Relaxed structures: amorphous Si56P24B20 oxide

A learned potential made each cell by melting and quenching, and DFT then relaxed it at 0 K.

A cell of the glass, with its volume free (B6O65P8Si18), relaxed in r2SCAN+rVV10:
97
Lattice="11.191 0 0 0 11.191 0 0 0 11.191" pbc="T T T"
O 3.624 6.709 -0.001
O 9.078 8.852 0.201
O 8.247 2.108 0.295
O 7.663 10.718 0.329
Si 0.475 10.805 0.289
O 1.136 4.827 0.358
O 5.993 7.455 0.449
B 8.937 10.2 0.382
O 9.472 4.338 0.492
O 10.039 10.951 0.621
Si 7.118 1 0.673
Si 9.248 5.871 0.873
O 1.166 9.404 0.945
Si 6.347 5.941 0.975
O 4.231 9.055 0.968
O 4.366 3.161 1.119
Si 9.151 3.001 1.312
O 1.115 0.486 1.589
O 7.792 5.955 1.593
O 10.529 2.385 1.796
O 10.317 6.434 1.899
O 5.262 5.444 2.019
O 6.897 1.175 2.267
Si 0.519 1.6 2.55
Si 4.598 4.025 2.462
O 1.467 7.333 2.533
Si 1.414 8.945 2.451
P 4.322 9.623 2.492
O 4.786 10.988 2.496
O 8.239 3.333 2.644
O 7.725 8.479 2.81
O 1.762 2.559 2.946
Si 0.354 6.226 2.901
B 1.945 3.895 3.032
O 0.884 4.726 3.035
O 2.915 9.359 3.019
O 3.224 4.381 3.189
Si 7.04 2.432 3.255
O 5.22 8.561 3.268
O 5.668 3.273 3.412
O 0.36 9.536 3.518
P 6.71 8.417 3.841
O 11.108 0.935 3.896
O 11.013 6.524 4.413
Si 10.975 10.666 4.523
O 6.615 7.027 4.59
O 7.375 1.849 4.724
O 9.411 10.33 4.81
O 6.866 9.487 4.976
O 2.3 6.658 5.462
Si 0.69 6.815 5.715
O 3.961 8.559 5.844
Si 8.193 10.034 5.795
O 0.611 10.645 5.945
Si 6.201 6.303 5.997
P 8.082 1.728 6.098
O 6.817 4.783 6.094
O 4.593 6.105 6.066
O 0.372 8.33 6.137
O 9.483 2.092 6.164
P 3.51 7.244 6.283
O 7.732 0.247 6.524
B 0.801 9.51 6.641
O 0.301 5.83 6.929
O 8.617 8.915 6.877
O 7.165 2.596 7.067
B 6.878 3.926 7.147
O 6.716 7.179 7.242
O 9.104 6.376 7.829
O 3.072 7.146 7.752
Si 8.13 7.693 7.834
O 1.353 9.518 7.915
Si 10.656 6.162 8.257
O 6.64 4.391 8.449
O 11.008 7.691 8.777
O 4.719 5.807 9.051
P 0.879 8.748 9.184
O 11.045 5.018 9.341
O 8.022 8.292 9.324
O 2.285 5.413 9.36
Si 3.258 6.819 9.401
P 5.57 4.669 9.509
O 1.402 3.093 9.723
O 4.78 3.379 9.733
O 4.502 8.286 9.713
O 2.014 7.989 9.818
O 0.184 9.755 10.031
P 1.198 4.599 10.109
B 1.771 1.837 10.268
O 0.88 0.849 10.386
B 8.715 7.964 10.464
O 3.1 1.608 10.58
O 9.092 6.656 10.652
O 6.344 4.984 10.805
O 5.741 1.289 11.037
Si 4.484 2.289 10.976
P 4.582 7.912 11.173

A cell of the glass, with its volume free (B6O65P8Si18), relaxed in r2SCAN+rVV10:
97
Lattice="11.162 0 0 0 11.162 0 0 0 11.162" pbc="T T T"
Si 8.738 6.437 0.467
O 4.102 9.979 0.636
O 9.555 10.459 0.711
O 0.567 4.609 0.857
Si 2.023 3.865 0.968
O 7.192 6.525 0.979
O 6.304 1.191 1.127
O 0.332 8.97 1.115
O 9.076 8.049 1.413
O 9.556 5.508 1.526
P 10 9.221 1.512
O 9.914 2.991 1.719
O 3.13 4.82 1.669
O 1.773 2.504 1.781
P 10.494 4.312 1.808
B 1.231 8.176 1.876
O 2.498 8.539 2.092
Si 3.367 9.929 2.061
O 2.283 11.107 2.17
Si 6.492 6.563 2.437
O 0.728 7.036 2.387
O 5.244 5.548 2.494
B 4.175 4.699 2.571
Si 1.63 1.267 2.793
O 6.062 8.069 2.778
O 10.042 9.689 2.972
O 0.076 0.931 3.114
O 11.077 4.711 3.239
O 4.41 9.978 3.28
O 4.107 3.737 3.542
O 7.64 6.115 3.547
Si 0.168 6.268 3.673
Si 5.765 9.264 3.824
O 6.993 10.305 3.904
Si 10.349 11.019 3.898
O 2.464 1.657 4.115
O 9.928 6.965 4.053
O 8.963 0.36 4.49
Si 3.17 2.997 4.646
B 7.635 0.029 4.716
P 8.527 6.73 4.681
O 1.166 6.44 4.91
O 0.175 10.38 5.055
O 2.021 4.02 5.161
O 5.441 8.559 5.247
O 8.025 7.925 5.335
O 8.807 5.494 5.634
O 3.708 5.984 5.584
O 6.986 0.642 5.74
Si 2.165 5.501 5.763
O 4.092 2.626 5.897
O 6.263 5.198 5.861
O 7.936 3.049 6.109
Si 7.666 4.594 6.379
P 0.517 11.024 6.443
O 0.43 1.304 6.518
Si 4.948 5.785 6.614
P 5.388 8.732 6.808
Si 7.307 1.731 6.888
O 3.99 9.364 6.945
O 1.827 10.345 6.874
O 1.717 5.542 7.325
O 5.266 7.212 7.309
O 10.514 10.287 7.321
Si 4.52 2.981 7.4
O 6.482 9.422 7.469
O 5.951 2.292 7.582
O 4.558 4.604 7.663
O 2.368 7.746 7.777
O 7.696 4.824 8.027
Si 2.646 9.349 7.952
O 8.261 1.215 8.062
B 1.756 6.616 8.168
O 10.35 7.952 8.183
O 3.466 2.396 8.463
O 10.007 5.325 8.615
P 10.739 9.409 8.572
O 0.993 9.5 9.044
P 8.75 4.555 9.139
O 9.158 3.119 9.236
Si 10.625 6.693 9.24
O 3.433 9.814 9.286
B 8.441 1.762 9.366
O 1.051 6.541 9.361
O 9.722 9.817 9.634
O 7.189 2.095 10.045
O 5.448 0.288 10.06
Si 3.432 2.374 10.069
O 9.263 0.949 10.227
O 8.269 5.186 10.428
Si 3.982 10.786 10.414
B 9.499 10.874 10.538
O 2.966 0.899 10.555
O 2.465 3.53 10.622
O 9.842 7.065 10.567
O 4.925 2.638 10.701
P 6.056 1.522 10.891

A cell of the glass, with its volume free (B6O65P8Si18), relaxed in r2SCAN+rVV10:
97
Lattice="10.9208 0 0 0 10.9208 0 0 0 10.9208" pbc="T T T"
O 8.715 5.415 0.114
O 0.092 6.294 0.183
O 5.296 7.819 0.168
O 0.817 8.609 0.726
O 5.616 10.273 0.783
O 0.17 0.072 1.09
O 2.469 1.167 1.149
P 1.031 1.38 1.204
Si 9.845 5.682 1.23
Si 7.545 1.558 1.435
O 9.058 2.065 1.433
Si 5.147 8.828 1.417
O 3.461 5.138 1.51
O 6.525 2.827 1.576
O 6.257 5.369 1.652
O 10.597 4.379 1.77
O 3.592 9.046 1.845
Si 0.427 9.634 1.941
O 0.43 2.184 2.334
P 6.816 4.209 2.322
O 9.423 6.789 2.293
Si 9.805 3.11 2.434
O 8.347 4.211 2.542
O 1.563 6.438 2.547
O 7.334 0.498 2.634
O 9.99 9.253 2.674
O 5.938 8.472 2.781
B 3.015 9.823 2.804
P 2.75 5.619 2.853
O 1.643 9.804 2.958
O 2.143 4.09 3.313
Si 9.501 7.907 3.448
O 3.721 10.601 3.676
B 6.68 0.51 3.835
O 6.21 3.997 3.769
O 3.752 5.976 3.869
O 9.687 2.79 4.044
O 2.948 1.87 4.101
O 8.094 8.126 4.173
O 6.123 1.659 4.319
Si 6.58 8.702 4.271
P 2.369 3.205 4.535
B 3.184 0.542 4.605
O 10.626 7.585 4.559
O 6.586 10.301 4.57
B 6.277 2.962 4.66
O 10.318 5.081 5.197
O 1.051 3.022 5.32
Si 10.362 3.476 5.309
O 3.363 3.907 5.48
O 1.736 6.123 5.612
Si 0.168 6.446 5.582
O 5.914 8.052 5.596
O 2.89 0.312 5.866
O 6.502 3.284 5.968
Si 3.034 5.39 6.212
O 3.601 8.958 6.424
O 10.601 0.533 6.472
O 4.268 6.32 6.504
O 9.602 3.082 6.658
Si 4.735 7.868 6.718
B 2.988 10.162 6.873
B 6.385 2.459 7.057
O 10.68 6.936 7.069
O 5.373 1.575 7.196
O 1.532 9.79 7.24
P 0.234 10.536 7.451
O 2.541 4.787 7.661
O 10.157 9.428 7.948
O 7.331 2.581 8.043
Si 8.794 3.236 8.024
O 3.572 10.727 8.065
O 5.098 7.861 8.321
Si 10.409 7.862 8.324
Si 4.391 1.117 8.404
O 0.966 2.904 8.482
O 8.806 4.754 8.524
O 3.5 2.446 8.705
Si 2.449 3.634 8.748
O 0.457 0.451 8.906
O 9.603 2.258 9.113
O 9.209 7.286 9.192
P 0.148 1.905 9.298
O 0.817 7.842 9.312
O 6.861 6.327 9.414
O 6.799 9.779 9.467
Si 8.38 5.939 9.554
Si 5.449 7.032 9.67
O 5.208 0.855 9.795
O 4.478 5.723 9.891
O 2.347 4.305 10.213
P 6.267 10.787 10.373
O 0.501 2.12 10.764
O 2.477 6.942 10.817
P 1.041 7.408 10.77
O 7.362 0.844 10.918
Si 3.251 5.469 10.876

A cell of the glass, with its volume free (B6O65P8Si18), relaxed in r2SCAN+rVV10:
97
Lattice="11.2593 0 0 0 11.2593 0 0 0 11.2593" pbc="T T T"
Si 9.242 0.082 0.001
O 6.656 8.977 0.094
O 1.034 1.806 0.188
O 7.954 0.896 0.42
O 5.392 1.491 0.507
O 11.067 8.684 0.525
O 4.278 8.306 0.616
O 2.532 5.937 0.758
O 10.236 10.846 1.134
B 1.964 1.561 1.214
Si 6.784 1.594 1.264
B 10.34 9.439 1.547
O 2.254 0.294 1.576
O 8.953 8.879 1.649
O 2.433 2.669 1.825
O 7.226 3.111 1.78
Si 3.624 8.457 2.124
O 2.035 8.391 2.216
O 6.838 7.791 2.602
O 4.099 9.947 2.635
O 6.869 1.03 2.836
O 10.911 9.326 2.861
O 4.267 7.251 2.953
Si 8.276 8.43 3.012
Si 2.981 11.085 2.989
O 0.301 4.667 3.081
Si 7.447 2.503 3.305
Si 3.097 2.699 3.307
O 4.376 3.689 3.287
Si 1.097 9.004 3.415
Si 5.746 7.028 3.506
O 6.071 5.438 3.564
O 3.542 1.18 3.682
O 8.954 2.622 3.837
O 1.884 10.352 3.915
O 8.979 7.359 3.998
O 8.022 9.805 3.951
O 2.01 3.234 4.382
O 6.486 3.191 4.444
P 0.826 4.268 4.381
P 5.37 4.273 4.364
O 1.065 7.997 4.663
O 5.801 7.705 4.957
O 8.831 4.912 5.054
O 11.107 0.755 5.24
Si 9.418 3.406 5.188
O 1.434 5.44 5.228
O 11.043 3.564 5.312
Si 9.082 6.461 5.348
P 8.189 10.306 5.384
O 7.946 0.512 5.575
O 4.78 4.665 5.631
Si 0.82 6.855 5.756
O 9.665 9.97 5.842
O 10.504 6.701 6.047
Si 6.656 7.922 6.273
O 7.232 9.483 6.273
P 10.596 11.234 6.35
O 7.918 6.949 6.377
O 8.796 2.68 6.465
B 8.444 1.406 6.918
O 1.561 7.302 7.111
O 0.412 10.464 7.193
O 9.668 0.643 7.382
O 5.586 7.845 7.474
O 2.69 0.526 7.748
O 5.076 1.768 7.763
O 7.439 1.297 7.86
O 0.807 4.664 7.884
O 2.788 3.085 8.342
Si 1.621 10.708 8.256
B 6.216 1.235 8.398
Si 3.633 1.66 8.473
Si 1.459 7.817 8.612
B 5.964 8.276 8.687
O 2.205 9.274 8.657
P 1.477 3.765 8.793
O 7.276 8.419 8.977
O 0.516 2.497 9.136
O 11.221 8.019 9.195
O 0.935 0.074 9.636
O 6.059 0.615 9.608
O 2.212 6.774 9.638
O 4.954 8.586 9.578
O 3.774 1.308 10.034
P 0.343 1.369 10.183
O 1.771 4.366 10.221
O 8.817 10.129 10.267
O 10.112 1.209 10.364
Si 8.019 8.742 10.391
B 5.011 0.769 10.582
O 9.03 7.489 10.59
Si 10.658 7.623 10.685
P 1.71 5.866 10.831
O 0.173 6.165 10.956
P 5.158 9.186 10.992
O 4.673 10.588 11.08
